Relaxed structures: P-1 In4Sn3O12(001) on P4/nmm NaMgAs(001)

3 cells of In4Sn3O12(001) on 6 of NaMgAs(001), with [1-10] along [120]; the film is strained by +4.5% and −4.5% in the plane and +0.0% along its normal. The learned potential PET-MAD placed the film on the substrate, for up to three pairs of terminations. DFT then relaxed up to 6 Å on each side of the interface, with the rest of the substrate held and the rest of the film rigid, and the same atoms of each slab alone.

The strained slab of P-1 In4Sn3O12(001) alone (48 In, 144 O and 36 Sn atoms), relaxed in r2SCAN+rVV10:
228
Lattice="4.3654 8.7307 0 -8.7307 8.7307 0 0 0 38.4" pbc="T T F"
O -0.247 0.584 7.133
O -1.702 6.404 7.133
O -3.157 12.225 7.133
In -3.571 5.818 7.662
In 2.25 8.728 7.662
In -5.026 11.638 7.661
O 1.33 6.855 7.781
O -5.945 9.766 7.78
O -0.125 12.676 7.78
Sn -0.419 5.977 8.595
Sn -7.694 8.887 8.595
Sn -1.874 11.798 8.595
O -0.59 3.949 8.681
O -4.726 7.069 8.732
O -2.045 9.77 8.681
O 1.095 9.979 8.732
O -6.181 12.89 8.732
O -3.501 15.591 8.681
In -2.824 3.253 9.12
In 2.996 6.164 9.12
In -4.279 9.074 9.12
O -2.66 5.308 9.533
O 3.161 8.218 9.533
O -4.115 11.128 9.533
O 0.418 1.456 10.206
In 0.917 3.522 10.15
O 1.028 5.673 10.161
In -6.358 6.433 10.15
O -1.037 7.276 10.206
O -6.247 8.583 10.161
In -0.538 9.343 10.15
O -0.427 11.493 10.161
O -2.492 13.097 10.206
O -1.97 2.689 10.945
O -3.425 8.51 10.945
O -4.88 14.33 10.945
Sn -2.91 6.574 11.036
Sn 2.91 9.483 11.036
Sn -4.366 12.394 11.036
O -4.686 5.712 11.533
O 1.134 8.622 11.533
O -6.141 11.533 11.533
In 0.341 6.437 11.94
In -6.934 9.348 11.94
In -1.114 12.258 11.94
O 0.308 3.929 12.303
O -1.708 5.565 12.262
O 4.112 8.475 12.262
O -1.147 9.749 12.303
O -3.163 11.386 12.262
O -2.602 15.57 12.303
Sn -1.669 3.595 12.764
Sn -3.124 9.415 12.764
Sn -4.579 15.236 12.764
O 2.098 6.232 13.216
O -5.178 9.143 13.216
O 0.642 12.053 13.216
O -3.185 7.442 13.259
O 2.636 10.352 13.259
O -4.64 13.262 13.259
In -5.167 6.54 13.48
In 0.653 9.451 13.48
In -6.622 12.361 13.48
O -0.178 7.339 13.844
O -7.453 10.25 13.844
O -1.633 13.16 13.844
In -0.508 0.653 14.63
O -1.541 4.37 14.647
In -1.963 6.474 14.63
O -2.996 10.19 14.647
In -3.418 12.294 14.63
O -4.451 16.011 14.647
Sn 1.375 6.647 15.128
Sn -5.9 9.558 15.128
Sn -0.08 12.468 15.128
O 1.293 4.54 15.202
O -3.962 5.706 15.215
O -5.983 7.45 15.202
O 1.859 8.617 15.215
O -0.163 10.36 15.202
O -5.417 11.527 15.215
O -0.923 2.094 16.255
Sn -0.437 4.064 16.339
O -0.356 6.172 16.264
O -2.378 7.914 16.255
O -7.632 9.082 16.264
Sn -1.893 9.885 16.339
O -1.811 11.993 16.264
O -3.833 13.735 16.255
Sn -3.348 15.705 16.339
O -3.345 3.43 16.822
O 2.476 6.34 16.822
In -4.377 7.146 16.838
O -4.8 9.251 16.822
In 1.443 10.056 16.838
In -5.832 12.967 16.838
O 1.113 3.373 17.625
O -6.163 6.283 17.625
O -0.343 9.193 17.625
In 0.284 1.257 17.989
In -1.171 7.077 17.989
In -2.626 12.898 17.989
O -3.158 6.18 18.211
O 2.663 9.09 18.211
O -4.613 12 18.211
O -1.159 4.482 18.253
O -2.614 10.303 18.253
O -4.069 16.123 18.253
Sn -3.184 4.22 18.726
Sn 2.637 7.131 18.726
Sn -4.639 10.041 18.726
O 0.622 6.744 19.119
O -6.653 9.654 19.119
O -0.833 12.564 19.119
O -4.564 8.098 19.366
O 1.257 11.008 19.366
O -6.019 13.918 19.366
In 0.646 4.324 19.509
In -6.63 7.234 19.509
In -0.809 10.144 19.509
O -0.225 2.198 19.883
O -1.68 8.019 19.883
O -3.135 13.839 19.883
O -3.019 5.063 20.602
O 2.801 7.973 20.602
O -4.474 10.884 20.602
Sn -3.35 7.115 20.684
Sn 2.47 10.025 20.684
Sn -4.805 12.935 20.684
In 0.003 7.26 21.158
In -7.272 10.171 21.158
In -1.452 13.081 21.158
O -0.039 5.097 21.306
O -5.284 6.391 21.289
O -7.315 8.008 21.306
O 0.536 9.302 21.289
O -1.494 10.918 21.306
O -6.74 12.212 21.289
O -0.426 0.992 22.244
O -1.882 6.813 22.244
O -3.337 12.633 22.244
O -2.457 2.607 22.265
O -3.912 8.428 22.265
O -5.367 14.248 22.265
In -1.92 4.649 22.392
In -3.375 10.47 22.392
In -4.83 16.29 22.392
Sn 1.431 4.794 22.868
Sn -5.845 7.704 22.868
Sn -0.024 10.614 22.868
O 1.096 6.844 22.952
O -6.18 9.755 22.952
O -0.359 12.665 22.952
O -0.241 3.891 23.667
O -1.696 9.711 23.667
O -3.151 15.532 23.667
In -1.108 1.762 24.044
In -2.563 7.583 24.044
In -4.018 13.403 24.044
O -4.633 6.721 24.188
O 1.188 9.632 24.188
O -6.088 12.542 24.188
O -2.542 5.169 24.432
O 3.278 8.079 24.432
O -3.997 10.989 24.432
Sn -4.556 4.778 24.825
Sn 1.264 7.689 24.825
Sn -6.011 10.599 24.825
O 0.696 1.61 25.3
O 1.234 5.73 25.342
O -0.759 7.43 25.3
O -6.042 8.64 25.342
O -0.221 11.55 25.342
O -2.214 13.251 25.3
In -0.748 4.828 25.563
In -2.203 10.648 25.563
In -3.659 16.469 25.563
O -1.602 2.719 25.92
O -3.057 8.54 25.92
O -4.513 14.36 25.92
O -4.389 5.564 26.737
In -4.837 7.659 26.727
O 1.432 8.475 26.737
In 0.984 10.569 26.727
O -5.844 11.385 26.737
In -6.292 13.48 26.727
Sn -0.084 1.995 27.174
Sn -1.539 7.815 27.174
Sn -2.994 13.636 27.174
O 0.446 3.953 27.329
O -1.576 5.733 27.267
O -6.829 6.863 27.329
O 4.245 8.644 27.267
O -1.009 9.774 27.329
O -3.031 11.554 27.267
O 1.95 6.154 28.32
O -3.233 7.322 28.349
O -5.325 9.064 28.32
O 2.588 10.233 28.349
O 0.495 11.974 28.32
O -4.688 13.143 28.349
Sn -3.322 5.204 28.473
Sn 2.498 8.115 28.473
Sn -4.777 11.025 28.473
In -0.041 5.426 28.896
O -0.469 7.513 28.888
In -7.316 8.337 28.896
O -7.744 10.423 28.888
In -1.496 11.247 28.896
O -1.924 13.333 28.888
O -1.796 4.433 29.601
O -3.251 10.254 29.601
O -4.706 16.074 29.601
In -3.889 8.24 30.117
In 1.932 11.15 30.117
In -5.344 14.061 30.117
O -4.247 5.763 30.302
O 1.573 8.673 30.302
O -5.702 11.583 30.302
Sn 1.052 2.853 30.527
O 1.243 4.854 30.534
O -6.033 7.764 30.534
Sn -0.403 8.674 30.527
O -0.213 10.675 30.534
Sn -1.859 14.494 30.527
O -0.643 2.316 31.286
O -2.098 8.136 31.286
O -3.554 13.956 31.286

The interface (36 As, 48 In, 36 Mg, 36 Na, 144 O and 36 Sn atoms), relaxed in r2SCAN+rVV10:
336
Lattice="4.3654 8.7307 0 -8.7307 8.7307 0 0 0 57.6" pbc="T T F"
Na -0.007 2.186 6.703
Na -4.372 6.552 6.703
Na -0.007 6.552 6.703
Na -4.372 10.917 6.703
Na -0.007 10.917 6.703
Na -4.372 15.282 6.703
As -2.193 4.369 7.624
As 2.172 4.369 7.624
As -6.559 8.734 7.624
As -2.193 8.734 7.624
As 2.172 8.734 7.624
As -2.193 13.099 7.624
Mg -0.012 4.365 9.181
Mg -2.193 6.549 9.183
Mg 2.173 6.549 9.183
Mg -4.378 8.73 9.181
Mg -0.012 8.73 9.181
Mg 4.353 8.73 9.181
Mg -6.558 10.915 9.183
Mg -2.192 10.915 9.183
Mg 2.173 10.915 9.183
Mg -4.378 13.095 9.181
Mg -0.012 13.095 9.181
Mg -2.193 15.28 9.183
As -0.008 2.185 10.711
As -4.373 6.55 10.711
As -0.008 6.55 10.711
As -4.373 10.916 10.711
As -0.008 10.916 10.711
As -4.373 15.281 10.711
Na -2.183 4.365 11.726
Na 2.183 4.365 11.726
Na -6.548 8.731 11.726
Na -2.183 8.731 11.726
Na 2.183 8.731 11.726
Na -2.183 13.096 11.726
Na 0 2.183 13.634
Na -4.365 6.548 13.634
Na 0 6.548 13.634
Na -4.365 10.913 13.634
Na 0 10.913 13.634
Na -4.365 15.279 13.634
As -2.183 4.365 14.679
As 2.183 4.365 14.679
As -6.548 8.731 14.679
As -2.183 8.731 14.679
As 2.183 8.731 14.679
As -2.183 13.096 14.679
Mg 0 0 16.222
Mg -2.183 2.183 16.222
Mg -4.365 4.365 16.222
Mg 0 4.365 16.222
Mg -6.548 6.548 16.222
Mg -2.183 6.548 16.222
Mg 2.183 6.548 16.222
Mg -4.365 8.731 16.222
Mg 0 8.731 16.222
Mg -6.548 10.913 16.222
Mg -2.183 10.913 16.222
Mg -4.365 13.096 16.222
As 0 2.183 17.765
As -4.365 6.548 17.765
As 0 6.548 17.765
As -4.365 10.913 17.765
As 0 10.913 17.765
As -4.365 15.279 17.765
Na -2.183 4.365 18.81
Na 2.183 4.365 18.81
Na -6.548 8.731 18.81
Na -2.183 8.731 18.81
Na 2.183 8.731 18.81
Na -2.183 13.096 18.81
Na 0 2.183 20.718
Na -4.365 6.548 20.718
Na 0 6.548 20.718
Na -4.365 10.913 20.718
Na 0 10.913 20.718
Na -4.365 15.279 20.718
As 2.014 4.302 21.729
As -6.407 8.815 21.707
As 2.055 8.798 21.727
As -2.06 13.066 21.668
As -2.152 8.638 21.843
As -2.156 4.368 21.949
Mg 2.138 6.536 23.045
Mg 0.03 0.073 23.127
Mg -6.496 6.581 23.147
Mg -4.35 13.067 23.11
Mg -2.136 10.921 23.295
Mg -4.302 8.813 23.377
Mg -6.506 10.938 23.401
Mg -0.04 13.041 23.369
Mg -0.008 4.27 23.532
Mg -2.253 6.537 23.512
Mg -0.034 8.687 23.481
Mg 2.18 10.835 23.482
As -4.382 15.307 24.209
As -4.268 11.105 24.764
As 0.089 1.962 24.927
As -0.02 10.835 24.885
As -4.495 6.59 24.97
As -0.194 6.508 25.147
Na 2.467 6.879 26.039
Na -3.18 4.208 26.126
Na -5.665 9.161 26.183
Na -3.182 14.772 26.476
Na -2.13 9.813 26.574
Na -0.392 4.034 26.715
O -3.822 8.748 27.551
O -5.164 14.462 27.561
O -2.146 2.995 27.679
O 1.737 7.943 27.71
Sn -4.099 6.818 27.832
O -5.721 10.666 27.841
O -4.267 4.805 27.935
In -0.337 7.201 27.927
Sn 1.686 9.873 27.98
Sn -5.527 12.614 28.025
O 1.056 3.629 28.234
O -6.315 6.487 28.221
O -0.445 9.393 28.224
In -7.722 10.258 28.497
O -2.19 6.412 28.723
In -1.814 13.112 28.675
O 3.596 9.329 28.919
O -3.632 12.146 28.88
In 2.843 6.905 29.28
In -4.429 9.707 29.327
In -2.963 3.978 29.409
O 0.783 6.154 29.4
O -6.527 9.06 29.735
O -4.447 7.384 29.857
O -0.688 11.906 29.885
O 1.374 10.37 29.956
O -5.882 13.254 29.951
Sn 0.776 4.292 30.168
Sn -6.496 7.124 30.194
Sn -0.653 9.921 30.228
O -1.184 3.921 30.518
O -2.647 9.576 30.473
O -4.121 15.496 30.46
O 0.86 2.283 30.744
O -0.579 7.982 30.797
O -2.076 13.87 30.769
In -2.583 7.107 30.86
In -1.149 1.255 30.961
In -4.089 12.87 30.977
O 2.319 7.9 31.226
O -4.928 10.796 31.223
O -3.505 5.023 31.256
O 0.952 5.055 32.016
Sn 0.648 7.074 32.122
O -6.377 7.89 32.071
Sn -6.629 9.956 32.051
O -0.595 10.729 32.12
Sn -0.81 12.814 32.07
In -4.737 15.902 32.54
In -1.843 4.289 32.578
In -3.269 10.056 32.55
O 0.15 0.501 32.652
O -1.867 2.129 32.702
O -1.293 6.309 32.702
O -3.316 7.915 32.676
O -2.769 12.125 32.658
O -4.777 13.76 32.715
O -3.714 3.814 33.635
O 2.107 6.724 33.635
O -5.169 9.634 33.635
O 0.077 8.339 33.656
O -7.199 11.25 33.656
O -1.378 14.16 33.656
In 2.069 4.561 33.783
In -5.207 7.471 33.783
In 0.614 10.381 33.783
Sn -0.401 1.795 34.259
O -0.736 3.845 34.342
Sn -1.856 7.615 34.259
O -2.191 9.666 34.342
Sn -3.312 13.436 34.259
O -3.646 15.486 34.342
O -3.528 6.713 35.058
O 2.292 9.623 35.058
O -4.983 12.533 35.058
In -4.395 4.584 35.434
In 1.425 7.494 35.434
In -5.85 10.404 35.434
O -0.644 6.633 35.578
O -7.92 9.543 35.578
O -2.099 12.453 35.578
O 1.446 5.08 35.823
O -5.829 7.991 35.823
O -0.009 10.901 35.823
Sn -0.568 4.69 36.215
Sn -2.023 10.51 36.215
Sn -3.478 16.331 36.215
O -0.598 2.731 36.732
O -2.591 4.431 36.69
O 3.229 7.342 36.69
O -2.053 8.551 36.732
O -4.046 10.252 36.69
O -3.508 14.372 36.732
In -4.035 7.649 36.953
In 1.785 10.56 36.953
In -5.491 13.47 36.953
O -4.866 5.538 37.318
O 0.954 8.448 37.318
O -6.321 11.359 37.318
In 0.624 1.762 38.104
O -0.409 5.479 38.12
In -0.831 7.583 38.104
O -7.685 8.389 38.12
O -1.864 11.299 38.12
In -2.286 13.403 38.104
Sn -3.313 4.846 38.602
Sn 2.507 7.756 38.602
Sn -4.768 10.667 38.602
O 2.424 5.649 38.676
O -2.83 6.816 38.689
O -4.851 8.559 38.676
O 2.991 9.726 38.689
O 0.969 11.469 38.676
O -4.285 12.636 38.689
O 0.209 3.203 39.729
O 0.776 7.281 39.737
O -1.246 9.024 39.729
O -6.5 10.192 39.737
O -0.679 13.102 39.737
O -2.701 14.844 39.729
Sn 0.695 5.174 39.813
Sn -6.581 8.084 39.813
Sn -0.761 10.994 39.813
In -1.79 2.435 40.311
O -2.213 4.539 40.296
O 3.608 7.449 40.296
In -3.245 8.255 40.311
O -3.668 10.36 40.296
In -4.7 14.076 40.311
O -5.031 7.392 41.099
O 0.789 10.302 41.099
O -6.486 13.212 41.099
In -0.04 8.187 41.462
In -7.315 11.097 41.462
In -1.495 14.007 41.462
O -0.571 1.468 41.685
O -0.027 5.591 41.727
O -2.026 7.289 41.685
O -7.303 8.502 41.727
O -1.482 11.412 41.727
O -3.481 13.11 41.685
Sn -2.052 5.33 42.2
Sn 3.769 8.24 42.2
Sn -3.507 11.15 42.2
O -4.066 4.942 42.593
O 1.754 7.853 42.593
O -5.521 10.763 42.593
O -1.977 3.386 42.84
O -3.432 9.207 42.84
O -4.887 15.027 42.84
In 1.778 5.433 42.982
In -5.498 8.343 42.982
In 0.323 11.253 42.982
O 0.907 3.308 43.356
O -0.548 9.128 43.356
O -2.003 14.948 43.356
O -1.887 6.172 44.075
O 3.933 9.083 44.075
O -3.342 11.993 44.075
Sn -0.763 2.403 44.157
Sn -2.218 8.224 44.157
Sn -3.673 14.044 44.157
In -4.686 5.459 44.632
In 1.135 8.37 44.632
In -6.141 11.28 44.632
O 1.093 6.206 44.78
O -4.153 7.5 44.762
O -6.183 9.117 44.78
O 1.668 10.411 44.762
O -0.362 12.027 44.78
O -5.608 13.321 44.762
O 0.705 2.101 45.718
O -1.325 3.717 45.739
O -0.75 7.922 45.718
O -2.78 9.537 45.739
O -2.205 13.742 45.718
O -4.235 15.358 45.739
In -0.796 5.775 45.879
In -8.071 8.685 45.879
In -2.251 11.595 45.879
O -3.494 5.047 46.324
O 2.327 7.957 46.324
O -4.949 10.867 46.324
Sn 2.53 5.89 46.352
Sn -4.745 8.8 46.352
Sn 1.075 11.71 46.352
O 0.847 5.045 47.193
O -6.429 7.955 47.193
O -0.608 10.865 47.193
In -0.019 2.996 47.448
In -1.474 8.817 47.448
In -2.929 14.637 47.448
O -3.465 7.813 47.652
O 2.355 10.723 47.652
O -4.92 13.634 47.652
O 0.036 0.358 47.954
O -1.419 6.178 47.954
O -2.874 11.999 47.954
Sn -3.399 5.806 48.197
Sn 2.421 8.717 48.197
Sn -4.854 11.627 48.197
O -5.465 5.54 48.41
O 0.355 8.45 48.41
O -6.92 11.36 48.41
O -3.476 3.867 48.696
O 2.345 6.777 48.696
O -4.931 9.687 48.696
In 0.275 6.062 49.236
In -7 8.972 49.236
In -1.18 11.883 49.236
O -0.449 3.7 49.547
O -1.904 9.521 49.547
O -3.36 15.341 49.547
In -2.246 2.689 49.866
In -3.701 8.509 49.866
In -5.156 14.33 49.866
O -3.622 6.42 50.148
O 2.198 9.331 50.148
O -5.077 12.241 50.148
Sn 1.514 3.197 50.355
Sn -5.762 6.107 50.355
Sn 0.059 9.018 50.355
O 1.626 5.135 50.684
O -5.649 8.046 50.684
O 0.171 10.956 50.684
O -0.346 7.226 50.894
O -7.622 10.136 50.894
O -1.802 13.046 50.894

The strained slab of P-1 In4Sn3O12(001) alone (48 In, 144 O and 36 Sn atoms), relaxed in r2SCAN+rVV10:
228
Lattice="4.3654 8.7307 0 -8.7307 8.7307 0 0 0 38.4" pbc="T T F"
O -2.324 2.82 7.525
O -3.779 8.641 7.525
O -5.234 14.461 7.524
O -4.266 4.917 7.736
O 1.555 7.827 7.736
O -5.721 10.738 7.736
Sn -4.165 6.852 8.071
Sn 1.656 9.762 8.071
Sn -5.62 12.672 8.071
O 0.979 3.631 8.271
O -6.297 6.541 8.271
O -0.476 9.451 8.271
In -0.401 7.363 8.554
In -7.677 10.274 8.554
In -1.857 13.184 8.554
O -2.201 6.361 8.874
O 3.62 9.271 8.874
O -3.656 12.182 8.873
In -2.925 3.994 9.187
In 2.895 6.905 9.187
In -4.38 9.815 9.187
O 0.82 6.185 9.73
O -6.455 9.095 9.73
O -0.635 12.006 9.73
O -4.46 7.416 10.013
O 1.36 10.326 10.012
O -5.916 13.237 10.012
Sn 0.748 4.243 10.215
Sn -6.527 7.153 10.215
Sn -0.707 10.064 10.215
O -1.227 3.876 10.457
O -2.682 9.696 10.457
O -4.137 15.517 10.457
O 0.821 2.24 10.762
O -0.635 8.061 10.762
O -2.089 13.88 10.762
In -1.172 1.236 10.97
In -2.627 7.057 10.97
In -4.082 12.877 10.97
O -3.495 5.006 11.223
O 2.326 7.916 11.222
O -4.95 10.826 11.223
O 0.848 4.995 12.091
Sn 0.648 7.06 12.056
O -6.428 7.905 12.091
Sn -6.627 9.97 12.056
O -0.607 10.815 12.091
Sn -0.807 12.881 12.056
In -1.846 4.276 12.536
In -3.301 10.096 12.536
In -4.756 15.916 12.536
O 0.133 0.51 12.666
O -1.882 2.137 12.706
O -1.322 6.331 12.666
O -3.337 7.958 12.706
O -2.777 12.152 12.666
O -4.792 13.778 12.706
O -3.731 3.831 13.626
O 2.09 6.741 13.626
O 0.06 8.357 13.647
O -5.186 9.652 13.626
O -7.216 11.267 13.647
O -1.395 14.177 13.647
In 2.052 4.578 13.774
In -5.224 7.488 13.774
In 0.597 10.398 13.774
Sn -0.418 1.812 14.25
O -0.753 3.863 14.334
Sn -1.873 7.633 14.25
O -2.208 9.683 14.334
Sn -3.328 13.453 14.25
O -3.663 15.504 14.334
O -3.545 6.73 15.049
O 2.276 9.64 15.049
O -5 12.55 15.049
In -4.412 4.601 15.425
In 1.408 7.511 15.425
In -5.867 10.422 15.425
O -0.661 6.65 15.569
O -7.937 9.56 15.569
O -2.116 12.47 15.569
O 1.43 5.098 15.814
O -5.846 8.008 15.814
O -0.026 10.918 15.814
Sn -0.585 4.707 16.207
Sn -2.04 10.527 16.207
Sn -3.495 16.348 16.207
O -0.615 2.748 16.724
O -2.608 4.449 16.681
O 3.212 7.359 16.681
O -2.07 8.568 16.724
O -4.063 10.269 16.681
O -3.525 14.389 16.724
In -4.052 7.667 16.945
In 1.768 10.577 16.945
In -5.508 13.487 16.945
O -4.883 5.556 17.309
O 0.937 8.466 17.309
O -6.338 11.376 17.309
In 0.607 1.78 18.095
O -0.426 5.496 18.112
In -0.848 7.6 18.095
O -7.701 8.406 18.112
O -1.881 11.316 18.112
In -2.303 13.421 18.095
Sn -3.33 4.864 18.593
Sn 2.49 7.774 18.593
Sn -4.785 10.684 18.593
O 2.408 5.666 18.667
O -2.847 6.833 18.68
O -4.868 8.576 18.667
O 2.974 9.743 18.68
O 0.953 11.487 18.667
O -4.302 12.653 18.68
O 0.192 3.22 19.72
O 0.759 7.299 19.728
O -1.263 9.041 19.72
O -6.517 10.209 19.728
O -0.696 13.119 19.728
O -2.718 14.861 19.72
Sn 0.678 5.191 19.804
Sn -6.598 8.101 19.804
Sn -0.778 11.011 19.804
In -1.807 2.452 20.303
O -2.23 4.556 20.287
O 3.591 7.467 20.287
In -3.262 8.273 20.303
O -3.685 10.377 20.287
In -4.717 14.093 20.303
O 2.227 4.499 21.09
O -5.048 7.409 21.09
O 0.772 10.319 21.09
In -0.056 8.204 21.454
In -7.332 11.114 21.454
In -1.512 14.024 21.454
O -0.588 1.486 21.676
O -0.044 5.608 21.718
O -2.043 7.306 21.676
O -7.319 8.519 21.718
O -1.499 11.429 21.718
O -3.498 13.127 21.676
Sn -2.069 5.347 22.191
Sn 3.752 8.257 22.191
Sn -3.524 11.167 22.191
O -4.083 4.96 22.584
O 1.737 7.87 22.584
O -5.538 10.78 22.584
O -1.994 3.404 22.831
O -3.449 9.224 22.831
O -4.904 15.045 22.831
In 1.761 5.45 22.974
In -5.515 8.36 22.974
In 0.306 11.27 22.974
O 0.89 3.325 23.347
O -0.565 9.145 23.347
O -2.02 14.966 23.347
Sn -0.78 2.421 24.149
O -1.904 6.19 24.067
Sn -2.235 8.241 24.149
O 3.916 9.1 24.067
O -3.359 12.01 24.067
Sn -3.69 14.062 24.149
In -4.702 5.476 24.623
In 1.118 8.387 24.623
In -6.158 11.297 24.623
O 1.076 6.224 24.771
O -4.17 7.518 24.753
O -6.2 9.134 24.771
O 1.651 10.428 24.753
O -0.379 12.044 24.771
O -5.625 13.338 24.753
O 0.688 2.119 25.709
O -1.341 3.734 25.73
O -0.767 7.939 25.709
O -2.797 9.554 25.73
O -2.222 13.76 25.709
O -4.252 15.375 25.73
In -0.812 5.792 25.871
In -8.088 8.702 25.871
In -2.268 11.613 25.871
O -3.511 5.064 26.316
Sn 2.513 5.907 26.343
O 2.31 7.974 26.316
Sn -4.762 8.817 26.343
O -4.966 10.885 26.316
Sn 1.058 11.728 26.343
O 0.83 5.062 27.184
O -6.446 7.972 27.184
O -0.625 10.882 27.184
In -0.035 3.014 27.439
In -1.49 8.834 27.439
In -2.946 14.655 27.439
O -3.482 7.83 27.644
O 2.339 10.741 27.644
O -4.937 13.651 27.644
O 0.019 0.375 27.945
O -1.436 6.195 27.945
O -2.891 12.016 27.945
Sn -3.416 5.824 28.189
Sn 2.405 8.734 28.189
Sn -4.871 11.644 28.189
O -5.482 5.557 28.401
O 0.338 8.467 28.401
O -6.937 11.377 28.401
O -3.493 3.884 28.687
O 2.328 6.794 28.687
O -4.948 9.704 28.687
In 0.258 6.079 29.227
In -7.017 8.989 29.227
In -1.197 11.9 29.227
O -0.466 3.718 29.538
O -1.921 9.538 29.538
O -3.376 15.359 29.538
In -2.263 2.706 29.857
In -3.718 8.527 29.857
In -5.173 14.347 29.857
O -3.639 6.438 30.14
O 2.181 9.348 30.14
O -5.094 12.258 30.14
Sn 1.497 3.214 30.347
Sn -5.779 6.125 30.347
Sn 0.042 9.035 30.347
O 1.61 5.152 30.675
O -5.666 8.063 30.675
O 0.155 10.973 30.675
O -0.363 7.243 30.885
O -7.639 10.153 30.885
O -1.819 13.063 30.885
